Relaxed surfaces of SnTh3O8 (P2/c)

Miller indices refer to the conventional cell with roughly a = 11.0 Å, b = 5.6 Å, c = 5.5 Å, beta = 91.0°. A slab's termination, or an adsorbate's site, needn't be the most stable one. Unless it was free, the lattice is the bulk crystal's, which may come from another functional.

A (21-1) slab (64 O, 8 Sn and 24 Th atoms), relaxed in r2SCAN:
96
Lattice="7.9023 0 0 0.5235 13.194 0 0 0 27.4848" pbc="T T F"
O 4.094 10.054 7.944
O 6.764 0.03 8.006
O 0.258 3.22 8.037
O 2.4 12.917 8.014
O 4.212 3.273 8.096
O 2.265 6.653 8.146
O 6.167 6.66 8.135
O 8.215 10.251 8.525
Th 6.173 2.027 8.717
Th 2.264 2.09 8.838
Th 0.244 5.46 8.85
Sn 4.074 11.918 8.803
O 4.165 0.622 8.928
Th 4.238 5.478 8.876
Th 2.241 8.847 8.949
Th 6.177 8.94 8.963
Sn 0.74 12.215 9.005
O 2.182 4.331 9.657
O 6.233 4.337 9.693
O 4.243 7.821 9.726
O 8.154 7.756 9.675
O 0.404 1.143 9.949
O 5.573 11.056 9.888
O 2.502 11.204 9.931
O 8.056 12.132 11.037
O 5.833 1.917 11.088
O 2.881 2.153 11.123
O 4.201 5.419 11.21
O 0.294 5.487 11.26
O 2.228 8.832 11.288
O 6.258 8.868 11.297
Sn 7.661 0.978 11.879
Th 2.207 4.248 12.005
O 4.251 12.549 11.985
Th 6.261 4.293 12.063
Th 4.214 7.693 12.111
Th 8.201 7.721 12.11
Th 6.164 11.137 12.134
Th 2.277 11.183 12.242
Sn 4.243 1.271 12.314
O 0.239 2.904 12.258
O 6.164 6.556 12.848
O 2.296 6.535 12.919
O 4.224 9.942 12.922
O 8.213 10.01 12.974
O 1.083 0.064 13.09
O 6.047 0.337 13.073
O 4.352 3.287 13.145
O 3.619 1.17 14.339
O 1.924 4.12 14.412
O 6.888 4.394 14.395
O 8.183 7.642 14.511
O 4.27 7.71 14.563
O 2.33 11.095 14.637
O 6.198 11.116 14.566
O 7.732 1.554 15.227
Sn 3.728 3.187 15.171
Th 6.217 6.469 15.243
Th 1.71 0.165 15.422
Th 2.33 6.514 15.35
Th 8.196 9.93 15.375
Th 4.28 9.958 15.374
Th 5.763 0.21 15.48
O 4.243 5.102 15.5
Sn 0.31 3.479 15.606
O 2.236 8.783 16.188
O 6.266 8.82 16.197
O 8.2 12.164 16.225
O 4.293 12.232 16.274
O 5.089 2.305 16.362
O 2.138 2.54 16.397
O 0.438 5.52 16.448
O 7.567 3.314 17.536
O 5.992 6.448 17.554
O 2.921 6.596 17.597
O 1.737 0.12 17.792
O 5.789 0.126 17.827
O 4.252 9.831 17.759
O 8.242 9.896 17.81
Sn 7.754 5.436 18.48
Th 2.318 8.712 18.522
Th 6.254 8.804 18.536
Th 5.707 2.368 18.647
O 3.806 3.835 18.556
Th 4.256 12.174 18.608
Th 8.25 12.192 18.635
Sn 4.421 5.734 18.682
Th 1.798 2.431 18.768
O 8.181 7.401 18.96
O 2.328 10.992 19.349
O 6.229 10.999 19.339
O 3.759 1.185 19.389
O 7.713 1.238 19.448
O 1.206 4.427 19.479
O 6.094 4.735 19.471
O 4.4 7.597 19.541

A (111) slab (48 O, 6 Sn and 18 Th atoms), relaxed in r2SCAN with the first 28 atoms held:
72
Lattice="7.9023 0 0 -3.5301 11.7531 0 0 0 26.4689" pbc="T T F"
O 4.121 5.321 11.231
O 0.221 5.311 11.334
O 1.493 11.113 11.472
Sn 3.667 0.841 11.558
O -1.461 11.236 11.693
O 1.847 2 11.914
Sn 0.25 0.642 12.049
O 6.796 2.122 12.135
O 0.166 7.925 12.273
O 4.168 7.914 12.376
Th 2.104 9.22 12.826
Th -1.752 9.185 12.913
O 2.23 4.555 13.124
O 6.082 4.601 13.089
O 4.001 10.674 13.081
O 4.155 1.635 13.338
Th 4.14 5.885 13.615
Th 0.232 5.869 13.654
O 0.218 10.118 13.931
O 2.142 7.198 14.145
O 0.371 1.079 14.188
O -1.709 7.153 14.18
Th 2.268 2.533 14.444
Th 6.125 2.568 14.357
O 0.204 3.839 14.893
O 4.206 3.828 14.997
O -2.424 9.631 15.135
Sn 4.122 11.111 15.22
O 0.926 0.507 7.743
O 5.723 0.653 7.959
O 2.861 3.306 8.428
O 6.022 3.114 8.487
Sn -0.406 1.662 8.554
Sn 4.296 2.049 8.574
O 0.151 9.358 8.723
O 4.063 9.375 8.735
Th -1.884 10.59 9.13
Th 2.067 10.495 9.271
O 3.484 0.346 9.445
O 2.129 6.187 9.507
O -1.757 6.156 9.569
O 0.298 3.053 9.777
Th 0.16 7.331 10.004
Th 4.145 7.332 10.025
O 7.609 0.143 10.129
O -1.85 8.724 10.532
O 4.34 2.534 10.616
Th 2.189 4.077 10.56
O 2.185 8.632 10.58
Th 6.222 4.082 10.763
O 2.545 9.765 15.338
O 5.848 0.538 15.611
O 2.81 0.584 15.783
Sn 0.681 10.798 15.809
O 4.141 6.357 15.878
O 0.248 6.355 16.016
Th -1.865 7.752 16.516
Th 2.268 7.665 16.562
O 2.16 3.06 16.723
O 6.2 3.061 16.731
O 0.171 9.025 16.702
O 0.214 0.082 17.077
Th 0.221 4.432 17.253
Th 4.192 4.447 17.28
O 4.146 8.391 17.496
O 2.217 5.602 17.795
O 6.131 5.623 17.761
O 0.835 11.557 17.782
Th 2.258 1.153 17.882
Th 6.178 1.194 17.931
O 4.169 2.413 18.491
O 0.268 2.324 18.587

A (11-1) slab (48 O, 6 Sn and 18 Th atoms), relaxed in r2SCAN with the first 27 atoms held:
72
Lattice="7.9023 0 0 -3.4618 11.4402 0 0 0 27.0956" pbc="T T F"
O -1.641 8.255 11.629
O 2.21 8.268 11.572
O 4.356 2.389 11.761
Th 0.3 6.933 12.047
Th 4.209 6.92 12.006
O 3.614 0.023 12.293
O 6.15 5.597 12.425
O 2.299 5.584 12.481
Th -1.745 10.183 13.027
Th 2.301 10.211 13.116
O 1.916 2.846 13.187
O 7.733 0.14 13.301
O 6.865 3.082 13.278
O 4.22 8.833 13.432
O 0.319 8.892 13.517
Sn 3.735 1.728 13.656
Sn 0.318 1.89 14.16
O 0.273 6.167 14.298
O 4.274 6.225 14.384
O 5.091 0.536 14.538
O 4.223 3.478 14.514
O 2.138 0.772 14.629
Th 6.193 4.847 14.7
Th 2.337 4.875 14.789
O -1.707 9.474 15.335
O 2.344 9.461 15.391
O 0.439 3.595 15.523
O -1.735 7.271 7.904
O 2.261 7.251 7.887
Th 0.25 5.875 8.39
Th 4.23 5.87 8.383
O 2.213 4.67 8.632
O 6.212 4.661 8.677
O 4.115 10.386 8.669
Th 2.241 9.002 9.331
O 0.308 10.382 9.321
Th -1.721 9.083 9.367
O 5.844 1.599 9.54
O 2.778 1.802 9.624
O 0.256 7.681 9.724
O 4.234 7.718 9.762
Sn 7.531 0.476 10.023
Sn 4.193 0.685 10.369
O 4.21 5.018 10.476
O 0.277 5.05 10.546
O 0.224 2.266 10.666
Th 2.218 3.576 10.797
O -2.352 10.785 10.841
Th 6.226 3.654 10.94
O 2.514 10.906 10.918
Th 0.297 8.195 15.854
Th 4.276 8.212 15.914
O -0.321 1.209 15.983
O -1.616 6.821 16.292
O 2.217 6.786 16.275
Th 2.255 11.403 16.749
O 5.959 4.167 16.916
Th -1.636 11.426 16.868
O 2.906 4.248 16.987
O 3.815 1.392 17.053
O 0.314 10.125 17.128
O 4.265 10.168 17.205
Sn -0.114 2.841 17.437
Sn 4.422 3.1 17.811
O 4.253 7.122 18.109
O 1.263 1.661 18.18
O 6.117 1.943 18.226
O 0.331 7.183 18.256
Th 2.291 5.905 18.359
Th -1.633 6 18.382
O 0.278 4.547 18.468
O 4.399 4.557 19.187
